Computed properties of Hf5Pt3 (P-4m2)

This crystal was built from Ti5Pt3 (P-4m2; itself a constructed crystal) by replacing Ti by Hf.

Method
Structure relaxed by r2SCAN in the program VASP. Also run on that structure: the hybrid HSE06 (VASP). Relaxed separately: PBEsol (VASP) and the machine-learned potential PET-MAD-S 1.6.

Computing times, on virtual CPUs of a shared AMD EPYC server
Method | k-points | One run
r2SCAN (VASP) | 8×8×7 | not given
r2SCAN (GPAW) | 8×8×7 | 4.7 min on 8 CPUs
PBEsol (VASP) | 8×8×7 | not given
MS-B86bl (VASP) | 8×8×7 | not given
HSE06 (VASP) | 6×6×6 | not given
HSE12s (VASP) | 6×6×6 | not given
PET-MAD-S 1.6 | n/a | under 1 s on 1 CPU
One run is the wall time to compute the 8-atom cell from scratch, at fixed geometry with those k-points, plus any analysis of its bands, orbitals and charges, which differs between methods. HSE06 (VASP) takes its exact exchange from every second k-point along each axis.

HSE06 tends to make a metal's bands too wide and its moments too large, so a GGA is often nearer to measurement. The density of states is a broadened average over interpolated bands, and can be 20% or more from the value at the Fermi level itself.

Properties
Property | Method and value
Formation energy (eV/atom) | r2SCAN gives −0.790, PBEsol gives −0.753, PET-MAD-S 1.6 gives −0.735
Volume per atom (Å³) | r2SCAN gives 18.47, PBEsol gives 18.09, PET-MAD-S 1.6 gives 18.51
Bulk modulus (GPa) | PET-MAD-S 1.6 gives 153
Density of states at E_F (states/eV per atom) | r2SCAN gives 0.65, HSE06 gives 0.43, PBEsol gives 0.68

It has no band gap in r2SCAN. It has none in HSE06 or HSE12s either.

Stability
At 0 K, PET-MAD-S 1.6 finds a vibration that is very soft or unstable.

Structure
The crystal is tetragonal (P-4m2). Its primitive cell in extended XYZ format, in Å:
8
Lattice="5.2932 0 0 0 5.2932 0 0 0 5.273" pbc="T T T"
Hf 0 0 0
Hf 1.33 2.647 1.388
Hf 2.647 3.963 3.885
Hf 3.963 2.647 1.388
Hf 2.647 1.33 3.885
Pt 0 0 2.637
Pt 0 2.647 4.113
Pt 2.647 0 1.16